Relaxed crystal structures

Na2VO2N (Cmc21), relaxed in r2SCAN+rVV10:
{"group": "Cmc2_1", "cell": {"a": 10.487, "b": 6.231, "c": 5.109}, "sites": [["Na", "8b", 0.1654, 0.3384, 0.06], ["V", "4a", 0, 0.1549, 0.5855], ["O", "8b", 0.1352, 0.3013, 0.5162], ["N", "4a", 0, 0.1022, 0.9276]]}

K2VO2N (Cmce), relaxed in r2SCAN+rVV10:
{"group": "Cmce", "cell": {"a": 5.705, "b": 11.212, "c": 12.604}, "sites": [["K", "8f", 0, 0.5564, 0.1417], ["K", "8f", 0, 0.8688, 0.074], ["V", "8f", 0, 0.2484, 0.1698], ["O", "8f", 0, 0.3347, 0.0572], ["O", "8f", 0, 0.0998, 0.1379], ["N", "8e", 0.25, 0.2824, 0.25]]}

Na2VO2N (C2/c), relaxed in r2SCAN+rVV10:
{"group": "C2/c", "cell": {"a": 5.519, "b": 10.108, "c": 11.314, "beta": 92.38}, "sites": [["Na", "8f", 0.7646, 0.2983, 0.1392], ["Na", "8f", 0.7777, 0.6197, 0.0788], ["V", "8f", 0.7636, -0.0022, 0.163], ["O", "8f", 0.7057, 0.0925, 0.0405], ["O", "8f", 0.8375, 0.8401, 0.1246], ["N", "4e", 0, 0.08, 0.25], ["N", "4e", 0, 0.4917, 0.25]]}

Li2VO2N (C2/c), relaxed in r2SCAN+rVV10:
{"group": "C2/c", "cell": {"a": 5.199, "b": 9.721, "c": 10.618, "beta": 92.31}, "sites": [["Li", "8f", 0.7365, 0.3218, 0.1024], ["Li", "8f", 0.7731, 0.6682, 0.0922], ["V", "8f", 0.7514, 1.0035, 0.1549], ["O", "8f", 0.6321, 0.1289, 0.0571], ["O", "8f", 0.8726, 0.8654, 0.077], ["N", "4e", 0, 0.0861, 0.25], ["N", "4e", 0, 0.4401, 0.25]]}

Li2VO2N (C2221), relaxed in r2SCAN+rVV10:
{"group": "C222_1", "cell": {"a": 12.7, "b": 4.548, "c": 4.397}, "sites": [["V", "4a", 0.0842, 0, 0], ["Li", "4a", 0.4103, 0, 0], ["Li", "4a", 0.7518, 0, 0], ["N", "4b", 0, 0.2068, 0.25], ["O", "8c", 0.1612, 0.7702, 0.215]]}

Na2VO2N (C2221), relaxed in r2SCAN+rVV10:
{"group": "C222_1", "cell": {"a": 13.309, "b": 5.244, "c": 4.815}, "sites": [["V", "4a", 0.0775, 0, 0], ["Na", "4a", 0.4165, 0, 0], ["Na", "4a", 0.7607, 0, 0], ["N", "4b", 0, 0.164, 0.25], ["O", "8c", 0.1506, 0.7823, 0.1721]]}

Na2VO2N (Pna21), relaxed in r2SCAN+rVV10:
{"group": "Pna2_1", "cell": {"a": 5.623, "b": 10.801, "c": 5.541}, "sites": [["V", "4a", 0.8041, 0.6721, 0], ["Na", "4a", 0.8161, 0.9878, 0.983], ["Na", "4a", 0.8388, 0.3372, 0.9824], ["N", "4a", 0.1043, 0.7059, 0.9052], ["O", "4a", 0.713, 0.5318, 0.8872], ["O", "4a", 0.798, 0.6644, 0.3066]]}
